Relaxed surfaces of GaAsGe2Ni4Zr4 (I-42m)

Miller indices refer to the conventional cell with roughly a = 5.9 Å, c = 11.7 Å. A slab's termination, or an adsorbate's site, needn't be the most stable one. Unless it was free, the lattice is the bulk crystal's, which may come from another functional.

A (001) slab (4 As, 4 Ga, 8 Ge, 16 Ni and 16 Zr atoms), relaxed in r2SCAN with the first 20 atoms held:
48
Lattice="5.8552 0 0 0 11.7104 0 0 0 26.7346" pbc="T T F"
As 0 0 11.894
Zr 2.928 0 11.894
Zr 0 2.928 11.894
Ga 2.928 2.928 11.894
As 0 5.855 11.894
Zr 2.928 5.855 11.894
Zr 0 8.783 11.894
Ga 2.928 8.783 11.894
Ni 4.415 1.44 13.367
Ni 1.44 4.415 13.367
Ni 4.415 7.296 13.367
Ni 1.44 10.27 13.367
Ge 2.928 0 14.828
Ge 0 2.928 14.828
Zr 2.928 2.928 14.773
Ge 2.928 5.855 14.828
Ge 0 8.783 14.828
Zr 2.928 8.783 14.773
Zr 0 0 14.882
Zr 0 5.855 14.882
Ni 1.462 4.393 7.772
Ni 1.462 10.248 7.772
Zr 5.759 0.096 8.947
Ge 0.004 2.938 8.933
Ge 2.917 5.851 8.933
Zr 5.759 5.951 8.947
Ge 0.004 8.793 8.933
Ge 2.917 11.707 8.933
Zr 3.013 2.842 9.03
Zr 3.013 8.697 9.03
Ni 1.432 1.435 10.448
Ni 4.42 4.423 10.448
Ni 1.432 7.29 10.448
Ni 4.42 10.278 10.448
Ni 1.477 1.481 16.26
Ni 4.375 4.378 16.26
Ni 1.477 7.336 16.26
Ni 4.375 10.233 16.26
As 2.907 2.948 17.723
Zr 0.083 3.017 17.723
Zr 2.839 5.773 17.722
As 2.907 8.803 17.723
Zr 0.083 8.872 17.723
Zr 2.839 11.628 17.722
Ga 5.824 0.031 17.852
Ga 5.824 5.886 17.852
Ni 4.301 1.554 18.949
Ni 4.301 7.409 18.949

A (100) slab (4 As, 4 Ga, 8 Ge, 16 Ni and 16 Zr atoms), relaxed in r2SCAN:
48
Lattice="5.8552 0 0 0 11.7346 0 0 0 26.7571" pbc="T T F"
Ni 4.41 1.567 7.722
Ni 1.445 10.168 7.722
Ga 0 0 8.876
Zr 2.928 0 8.998
Zr 0.156 3.022 9.016
Ge 2.98 2.987 8.958
As 0 5.867 9.031
Ge 2.875 8.747 8.958
Zr 5.699 8.712 9.016
Zr 2.928 5.867 9.056
Ni 1.489 1.489 10.476
Ni 4.416 4.413 10.476
Ni 1.439 7.322 10.476
Ni 4.366 10.246 10.476
Zr 0 0 11.875
As 2.928 0 11.89
Ge 0.01 2.94 11.908
Zr 2.935 2.991 11.924
Ga 2.928 5.867 11.944
Zr 2.92 8.744 11.924
Ge 5.846 8.794 11.908
Zr 0 5.867 11.96
Ni 4.385 1.473 13.34
Ni 1.47 10.262 13.34
Ni 1.457 4.394 13.417
Ni 4.398 7.34 13.417
Ga 0 0 14.813
Zr 2.928 0 14.797
Zr 0.007 2.877 14.833
Ge 2.937 2.927 14.849
Ge 2.918 8.807 14.849
Zr 5.848 8.858 14.833
As 0 5.867 14.867
Zr 2.928 5.867 14.882
Ni 1.488 1.454 16.281
Ni 4.417 4.379 16.281
Ni 1.438 7.356 16.281
Ni 4.367 10.28 16.281
Zr 0 0 17.701
As 2.928 0 17.726
Zr 3.084 2.845 17.741
Zr 2.771 8.89 17.741
Ge 0.053 2.88 17.799
Zr 0 5.867 17.759
Ge 5.802 8.855 17.799
Ga 2.928 5.867 17.881
Ni 1.482 4.301 19.035
Ni 4.373 7.434 19.035

A (001) slab (2 As, 2 Ga, 4 Ge, 8 Ni and 8 Zr atoms), relaxed in r2SCAN with the first 12 atoms held:
24
Lattice="5.8552 0 0 0 5.8552 0 0 0 25.2616" pbc="T T F"
Ni 4.415 1.44 10.421
Ni 1.44 4.415 10.421
As 0 0 11.894
Zr 2.928 0 11.894
Zr 0 2.928 11.894
Ga 2.928 2.928 11.894
Ni 1.44 1.44 13.367
Ni 4.415 4.415 13.367
Ge 2.928 0 14.828
Ge 0 2.928 14.828
Zr 2.928 2.928 14.773
Zr 0 0 14.882
Ni 1.473 1.473 7.658
Ni 4.382 4.382 7.658
Ge 2.928 0 8.872
Ge 0 2.928 8.872
Zr 0 0 8.964
Zr 2.928 2.928 9.042
Ni 4.373 1.482 16.263
Ni 1.482 4.373 16.263
Zr 2.928 0 17.727
Zr 0 2.928 17.727
As 2.928 2.928 17.717
Ga 0 0 17.819

A (112) slab (4 As, 4 Ga, 8 Ge, 16 Ni and 16 Zr atoms), relaxed in r2SCAN with the first 24 atoms held:
48
Lattice="7.181 0 0 0 8.2805 0 0 0 26.8713" pbc="T T F"
Zr 0.054 0 10.946
Zr 3.6 2.07 10.914
Zr 7.146 4.14 10.883
Zr 3.6 6.21 10.914
Ni 4.823 0 11.737
Ni 1.203 2.103 11.756
Ni 4.785 4.14 11.79
Ni 1.203 6.177 11.756
Ga 2.407 0 12.606
Ge 5.997 2.07 12.606
As 2.407 4.14 12.606
Ge 5.997 6.21 12.606
Zr 4.759 0 14.266
Zr 1.213 2.07 14.297
Zr 4.848 4.14 14.328
Zr 1.213 6.21 14.297
Ni 5.997 2.037 15.139
Ni 2.436 4.14 15.119
Ni 5.997 6.243 15.139
Ni 2.398 0 15.173
As 0.02 0 15.988
Ge 3.61 2.07 15.988
Ga 0.02 4.14 15.988
Ge 3.61 6.21 15.988
Zr 2.354 0 7.593
Zr 5.99 2.089 7.601
Zr 2.436 4.14 7.596
Zr 5.99 6.191 7.601
Ni 3.589 2.043 8.337
Ni 0.027 4.14 8.318
Ni 3.589 6.237 8.337
Ni 7.175 0 8.358
As 4.798 0 9.216
Ge 1.205 2.079 9.219
Ga 4.786 4.14 9.226
Ge 1.205 6.201 9.219
Zr 2.469 0 17.723
Zr 5.998 2.076 17.697
Zr 2.385 4.14 17.671
Zr 5.998 6.205 17.697
Ni 0.052 0 18.493
Ni 3.603 2.108 18.55
Ni 3.603 6.173 18.55
Ni 0.025 4.14 18.622
Ga 4.84 0 19.139
Ge 1.213 2.062 19.082
As 4.8 4.14 19.102
Ge 1.213 6.219 19.082

A (101) slab (2 As, 2 Ga, 4 Ge, 8 Ni and 8 Zr atoms), relaxed in r2SCAN with the first 9 atoms held:
24
Lattice="5.8552 0 0 -2.9276 6.5571 0 0 0 24.8471" pbc="T T F"
Ni 1.44 1.961 10.793
Ge 2.928 0.011 11.429
Zr 2.928 6.519 11.405
Ni -1.44 4.597 12.108
As 0 2.636 12.739
Zr 2.928 2.636 12.739
Ni 4.415 0.675 13.37
Ge 2.928 5.261 14.049
Zr 0 5.31 14.073
As 0.058 5.282 7.527
Zr 3.006 5.439 7.678
Ni -1.467 3.328 8.192
Zr 2.788 1.264 8.784
Ge -0.085 1.365 8.799
Ni 1.446 5.931 9.499
Zr -0.032 3.94 10.105
Ga 2.893 3.902 10.095
Ni 1.452 3.311 14.662
Zr -0.023 1.341 15.338
Ga 2.875 1.288 15.417
Ni -1.503 5.848 15.953
Zr 2.76 3.913 16.605
Ge -0.124 3.943 16.687
Ni 4.36 2.054 17.206

A (110) slab (3 As, 3 Ga, 6 Ge, 12 Ni and 12 Zr atoms), relaxed in r2SCAN with the first 12 atoms held:
36
Lattice="7.181 0 0 -2.4068 6.7656 0 0 0 25.3836" pbc="T T F"
Ni 3.591 2.534 11.64
Ge 3.591 0 11.673
Zr 1.194 1.691 11.673
Ge -1.203 3.383 11.673
Zr 3.581 5.074 11.673
Ni -1.203 5.916 11.706
As 0 0 13.743
Zr 4.74 1.723 13.743
Ni -0.029 2.514 13.743
Ga 2.387 3.383 13.743
Zr 0.035 5.043 13.743
Ni 2.396 5.95 13.743
Zr 1.103 1.737 7.534
Zr 3.508 5.145 7.534
Ge 3.452 0.1 7.579
Ge 5.837 3.479 7.579
Ni -1.23 5.935 7.593
Ni 3.518 2.585 7.686
Ga 7.173 0.005 9.59
Zr 4.815 1.67 9.599
Ni 0.027 2.545 9.593
As 2.364 3.399 9.585
Zr -0.043 5.097 9.615
Ni 2.386 5.887 9.593
Ge 3.597 0.024 15.825
Zr 1.211 1.707 15.81
Ni 3.611 2.519 15.848
Ge 5.957 3.369 15.825
Zr 3.572 5.053 15.81
Ni -1.187 5.905 15.823
Ga 6.962 0.154 17.771
Ni -0.045 2.58 17.768
Zr -0.037 5.093 17.811
Ni 2.328 5.943 17.768
Zr 4.674 1.769 17.948
As 2.328 3.424 17.906

A (103) slab (8 As, 8 Ga, 16 Ge, 32 Ni and 32 Zr atoms), relaxed in r2SCAN:
96
Lattice="5.8552 0 0 0 21.1246 0 0 0 28.0101" pbc="T T F"
Ga 0.003 21.11 7.56
Zr 3.081 20.901 7.681
Ni 4.366 1.975 8.036
Ni 1.441 12.712 8.04
Ge 2.884 14.649 8.285
Ge 5.706 4.045 8.379
Zr 2.856 4.071 8.356
Zr 5.767 14.628 8.405
Ni 4.411 6.102 8.78
Ni 1.47 16.675 8.755
Zr 2.819 8.13 9.134
As 5.83 8.139 9.118
Zr 5.744 18.773 9.109
As 2.861 18.67 9.193
Ni 4.391 10.118 9.59
Ni 1.497 20.704 9.602
Zr 0.014 1.608 9.934
Ge 2.929 1.616 9.931
Ge 5.82 12.132 9.876
Zr 2.93 12.207 9.918
Ni 1.499 3.648 10.345
Ni 4.397 14.218 10.377
Zr 0.027 5.716 10.745
Ga 2.95 5.692 10.724
Zr 2.915 16.269 10.726
Ga 5.836 16.295 10.718
Ni 1.51 7.747 11.16
Ni 4.388 18.312 11.178
Ge 2.928 9.767 11.532
Zr 0.004 9.778 11.57
Ge 0.012 20.316 11.59
Zr 2.946 20.354 11.645
Ni 1.508 11.802 11.941
Ni 4.428 1.244 11.979
As 0.024 3.266 12.399
Zr 2.955 3.259 12.381
Zr 0.025 13.816 12.361
As 2.942 13.826 12.378
Ni 4.442 5.276 12.8
Ni 1.491 15.84 12.785
Zr 2.97 7.288 13.145
Ge 0.036 7.326 13.193
Zr 0.012 17.852 13.159
Ge 2.937 17.885 13.203
Ni 4.392 9.329 13.589
Ni 1.453 19.892 13.628
Zr 0.024 0.829 14.024
Ga 2.944 0.835 14.033
Ga 0.016 11.377 13.977
Zr 2.952 11.383 13.986
Ni 1.464 2.883 14.421
Ni 4.38 13.445 14.382
Ge 2.964 4.886 14.817
Ge 0.01 15.452 14.807
Zr 0.043 4.924 14.865
Zr 2.939 15.485 14.851
Ni 1.514 6.936 15.21
Ni 4.418 17.496 15.225
As 2.951 8.946 15.611
Zr 0.027 8.953 15.629
As 0.014 19.511 15.632
Zr 2.952 19.521 15.649
Ni 1.501 10.968 16.031
Ni 4.436 0.411 16.069
Zr 2.932 2.434 16.44
Zr 0.019 12.983 16.365
Ge 2.939 13.021 16.42
Ge 0.001 2.445 16.478
Ni 1.46 15.025 16.832
Ni 4.438 4.465 16.85
Ga 0.022 6.52 17.286
Zr 2.955 6.496 17.266
Ga 2.908 17.042 17.292
Zr 5.842 17.068 17.284
Ni 1.469 19.119 17.633
Ni 4.426 8.564 17.665
Zr 0.002 0.005 18.092
Ge 2.893 0.08 18.134
Ge 0.001 10.596 18.079
Zr 2.941 10.604 18.076
Ni 1.463 2.094 18.42
Ni 4.425 12.632 18.408
As 5.789 14.667 18.817
As 2.902 4.073 18.892
Zr 5.746 4.082 18.876
Zr 2.816 14.564 18.901
Ni 1.483 6.11 19.23
Ni 4.398 16.662 19.256
Ge 2.779 8.167 19.631
Zr 2.84 18.708 19.605
Zr 5.784 8.141 19.654
Ge 5.811 18.688 19.725
Ni 1.439 10.237 19.974
Ni 4.368 20.624 19.97
Zr 0.154 12.436 20.329
Ga 2.93 12.227 20.45

A (102) slab (5 As, 5 Ga, 10 Ge, 20 Ni and 20 Zr atoms), relaxed in r2SCAN:
60
Lattice="5.8552 0 0 0 16.5781 0 0 0 23.366" pbc="T T F"
Zr 5.833 2.04 7.523
Zr 5.815 6.235 7.494
Ni 1.469 0 7.646
Ge 2.805 2.075 7.583
Ga 2.71 6.203 7.643
Ni 1.431 8.311 7.648
Ge 2.793 10.387 7.593
Zr 5.79 10.416 7.565
Ni 1.504 12.477 7.605
As 2.921 14.544 7.56
Zr 5.771 14.523 7.582
Ni 1.398 4.135 7.69
Ge 0.023 0.014 9.606
Ni 4.473 2.076 9.582
Zr 2.959 4.125 9.621
As 0.004 4.158 9.596
Ni 4.459 6.213 9.566
Ge 0.031 8.299 9.579
Zr 2.984 8.286 9.569
Ni 4.443 10.369 9.611
Ga 0.037 12.445 9.601
Zr 2.967 12.471 9.61
Ni 4.456 14.537 9.638
Zr 2.952 0.019 9.655
Zr 0.043 2.085 11.683
Ga 2.963 2.085 11.683
Ni 1.462 4.176 11.669
Ge 2.97 6.229 11.655
Zr 0.051 6.269 11.68
Ni 1.519 8.315 11.654
Zr 0.055 10.374 11.683
As 2.97 10.374 11.683
Ni 1.519 12.434 11.712
Zr 0.051 14.48 11.686
Ge 2.97 14.519 11.711
Ni 1.462 16.572 11.697
Zr 2.959 0.045 13.745
Zr 2.952 4.151 13.711
Ni 4.456 6.211 13.728
As 0.004 0.012 13.77
Ni 4.473 2.094 13.784
Ge 0.023 4.156 13.76
Ga 0.037 8.303 13.765
Zr 2.967 8.277 13.756
Ni 4.443 10.38 13.755
Ge 0.031 12.449 13.786
Zr 2.984 12.462 13.797
Ni 4.459 14.536 13.8
Ni 1.398 0.035 15.676
Ni 1.469 4.171 15.72
Ni 1.431 12.437 15.718
Ga 2.71 14.545 15.723
Ge 2.805 2.095 15.783
Zr 5.833 2.131 15.843
As 2.921 6.204 15.806
Zr 5.771 6.225 15.784
Ni 1.504 8.272 15.761
Zr 5.79 10.332 15.801
Ge 2.793 10.362 15.773
Zr 5.815 14.513 15.872

A (213) slab (5 As, 5 Ga, 10 Ge, 20 Ni and 20 Zr atoms), relaxed in r2SCAN with the first 23 atoms held:
60
Lattice="7.181 0 0 2.3871 12.8732 0 0 0 26.3935" pbc="T T F"
Ga 2.407 6.212 11.278
Zr 3.6 12.648 11.278
Ni 4.785 10.421 11.579
Ge 5.997 8.209 11.822
Zr 4.848 1.764 11.852
Ni 8.384 12.395 12.082
Zr 1.213 3.77 12.366
As 2.407 10.206 12.366
Ni 2.436 1.556 12.615
Zr 4.759 5.775 12.879
Ge 5.997 12.204 12.91
Ni 5.997 3.58 13.187
Ga 7.201 1.328 13.454
Zr 8.394 7.765 13.454
Ni 2.398 5.537 13.755
Ge 3.61 3.325 13.998
Zr 4.848 9.754 14.028
Ni 5.997 7.511 14.257
As 7.201 5.323 14.542
Zr 8.394 11.759 14.542
Ni 2.436 9.546 14.791
Zr 2.372 0.892 15.055
Ge 3.61 7.32 15.086
Zr 2.445 11.582 7.63
Ni 3.562 9.367 7.853
Zr 3.558 0.696 8.1
Ni 7.23 11.407 8.356
Ge 8.434 9.176 8.544
Zr 7.127 2.699 8.612
Ni 1.171 0.525 8.831
Zr 3.595 4.715 9.148
Ga 4.841 11.104 9.074
Ni 4.765 2.474 9.362
Zr 7.261 6.697 9.596
Ge 5.972 0.26 9.651
Ni 1.206 4.442 9.876
As 2.401 2.257 10.192
Zr 3.615 8.635 10.215
Ni 4.848 6.436 10.42
Ge 6.003 4.251 10.723
Zr 7.151 10.655 10.734
Ni 8.377 8.434 11.004
Ni 5.99 11.544 15.303
Ga 7.244 9.361 15.642
Zr 5.96 2.832 15.667
Ni 7.183 0.643 16.03
Ge 3.593 11.393 16.104
Zr 2.456 4.882 16.218
Ni 3.556 2.64 16.484
As 4.755 0.423 16.705
Zr 6.011 6.93 16.721
Ni 7.212 4.697 16.935
Ge 1.194 2.54 17.002
Zr 2.522 9.108 17.256
Ni 3.589 6.762 17.53
Ga 4.831 4.54 17.568
Zr 5.817 10.971 17.642
Ge 1.27 6.637 18.008
Ni 7.188 8.71 18.01
As 4.863 8.609 18.597

A (111) slab (6 As, 6 Ga, 12 Ge, 24 Ni and 24 Zr atoms), relaxed in r2SCAN with the first 28 atoms held:
72
Lattice="8.2805 0 0 -4.1402 12.4436 0 0 0 26.7312" pbc="T T F"
Zr 4.14 1.338 11.404
Zr 0 1.44 11.441
Ge -2.07 7.611 11.422
Ge 2.07 7.611 11.422
Ni 2.103 2.766 11.908
Ni 6.177 2.766 11.908
Ga 0 4.155 12.399
As 4.14 4.155 12.399
Zr -2.07 10.377 12.399
Zr 2.07 10.377 12.399
Ni 0 11.755 12.92
Ni 4.14 11.777 12.858
Ge 2.07 0.7 13.375
Ge 6.21 0.7 13.375
Zr 0 6.871 13.357
Zr 4.14 6.973 13.393
Ni -2.037 8.299 13.861
Ni 2.037 8.299 13.861
Zr 2.07 3.467 14.351
Zr 6.21 3.467 14.351
As 0 9.688 14.351
Ga 4.14 9.688 14.351
Ni 4.14 4.867 14.81
Ni 0 4.845 14.872
Zr 4.14 0.063 15.345
Ge -2.07 6.233 15.327
Ge 2.07 6.233 15.327
Zr 4.14 12.404 15.309
Zr 4.14 2.736 7.522
Zr 0 2.742 7.688
Ni 2.068 4.067 8.123
Ni 6.213 4.067 8.123
As 0 5.498 8.491
Ga 4.14 5.284 8.557
Zr -2.05 11.742 8.563
Zr 2.05 11.742 8.563
Ni 4.14 0.682 8.921
Ni 0 0.665 8.988
Zr 0 8.274 9.398
Ge 2.097 2.047 9.479
Ge 6.184 2.047 9.479
Zr 4.14 8.251 9.468
Ni -2.09 9.639 9.923
Ni 2.09 9.639 9.923
Ga 0 11.024 10.438
As 4.14 11.034 10.432
Zr 2.045 4.849 10.476
Zr 6.235 4.849 10.476
Ni 0 6.282 10.916
Ni 4.14 6.256 10.942
Ni 2.039 1.4 15.795
Ni 6.241 1.4 15.795
As 0 2.716 16.273
Ga 4.14 2.752 16.299
Zr -2.088 9.023 16.332
Zr 2.088 9.023 16.332
Ni 0 10.402 16.788
Ni 4.14 10.415 16.932
Ge -2.06 11.696 17.22
Ge 2.06 11.696 17.22
Zr 0 5.526 17.314
Zr 4.14 5.479 17.265
Ni -2.1 6.886 17.776
Ni 2.1 6.886 17.776
Ga 0 8.212 17.995
As 4.14 8.178 18.016
Zr 2.072 1.895 18.187
Zr 6.208 1.895 18.187
Ni 0 3.357 18.543
Ni 4.14 3.443 18.67
Ge 2.068 4.574 18.933
Ge 6.213 4.574 18.933

A (105) slab (5 As, 5 Ga, 10 Ge, 20 Ni and 20 Zr atoms), relaxed in r2SCAN with the first 23 atoms held:
60
Lattice="5.8552 0 0 -2.9276 15.7701 0 0 0 25.6228" pbc="T T F"
Ge 2.928 10.892 10.768
Ni 4.368 6.294 11.037
Zr 0 1.648 11.312
As 2.928 1.648 11.312
Ni 1.44 12.773 11.588
Ge 0 8.175 11.857
Zr 2.928 8.195 11.907
Ni 1.487 3.534 12.144
Zr 0 14.701 12.401
Ga 2.928 14.701 12.401
Ni -1.44 10.099 12.659
Zr 0 5.437 12.896
Ge 2.928 5.457 12.946
Ni 4.368 0.859 13.215
As 0 11.984 13.491
Zr 2.928 11.984 13.491
Ni 1.44 7.338 13.766
Ge 0 2.74 14.035
Zr 2.928 2.76 14.086
Ni -1.44 13.869 14.322
Zr 0 9.266 14.58
Ga 2.928 9.266 14.58
Ni 4.415 4.664 14.838
Zr 0.122 3.087 7.644
Ge 2.952 3.25 7.553
Ni 1.393 14.508 7.942
Ga -0.008 9.767 8.074
Zr 3.068 9.559 8.164
Ni 1.483 5.154 8.353
Ge -0.043 0.525 8.565
Zr 2.811 0.637 8.56
Ni -1.489 11.633 8.926
Zr -0.11 7.154 9.114
As 2.852 7.051 9.172
Ni 4.391 2.433 9.449
Ge -0.077 13.591 9.602
Zr 2.889 13.649 9.738
Ni 1.48 8.959 9.994
Ga -0.029 4.396 10.182
Zr 2.903 4.379 10.214
Ni -1.45 15.547 10.5
Zr -0.002 10.891 10.719
Ge 2.911 0.007 15.133
Zr 2.914 15.759 15.083
Ni 1.46 11.198 15.365
Zr 2.88 6.525 15.645
As -0.081 6.566 15.673
Ni 1.475 1.909 15.898
Zr -0.008 13.068 16.229
Ge 2.882 13.111 16.275
Ni -1.44 8.467 16.444
Zr -0.114 3.721 16.756
Ga 2.863 3.894 16.837
Ni 1.471 15.046 16.956
Zr 2.827 10.367 17.212
Ge -0.049 10.341 17.32
Ni 1.301 5.709 17.376
Zr 3.032 1.289 17.706
As 0.078 1.105 17.796
Ni -1.501 12.172 17.954

A (211) slab (4 As, 4 Ga, 8 Ge, 16 Ni and 16 Zr atoms), relaxed in r2SCAN with the first 21 atoms held:
48
Lattice="7.181 0 0 0.0197 10.9605 0 0 0 25.5713" pbc="T T F"
Ni 2.416 3.887 10.712
Ge 3.61 10.179 11.043
Zr 0.054 4.727 11.055
Ni 1.223 10.952 11.395
Zr 5.987 0.784 11.682
Ga 2.407 6.264 11.682
Ni 7.172 7.069 12.01
Ge 1.203 2.35 12.321
Zr 4.759 7.801 12.309
Ni 5.997 3.149 12.611
Zr 3.6 3.916 12.96
As 0.02 9.397 12.96
Ni 4.823 10.151 13.268
Zr 2.441 0.031 13.611
Ge 5.997 5.482 13.599
Ni 3.61 6.256 13.95
Ga 4.794 1.568 14.238
Zr 1.213 7.049 14.238
Ni 2.378 2.373 14.566
Zr 7.146 3.105 14.865
Ge 3.61 8.615 14.877
Ni 1.12 1.651 7.635
Zr 5.974 2.359 7.98
Ni 7.053 8.592 8.265
Ge 1.133 3.914 8.461
Zr 4.745 9.431 8.588
Ni 5.905 4.66 8.932
Ga 7.186 10.93 9.03
Zr 3.478 5.507 9.111
Ni 4.764 0.799 9.465
Ge 5.928 6.994 9.696
Zr 2.342 1.533 9.774
Ni 3.576 7.851 10.064
As 4.752 3.157 10.403
Zr 1.182 8.603 10.393
Ni 1.218 9.413 15.179
As 2.318 4.693 15.513
Zr 6.003 10.219 15.517
Ni 7.085 5.482 15.852
Ge 1.121 0.868 16.133
Zr 4.675 6.17 16.252
Ni 5.961 1.611 16.535
Ga 6.995 7.793 16.609
Zr 3.516 2.356 16.78
Ni 4.741 8.686 17.002
Ge 5.831 3.885 17.181
Zr 2.409 9.771 17.279
As 4.617 0.054 17.844
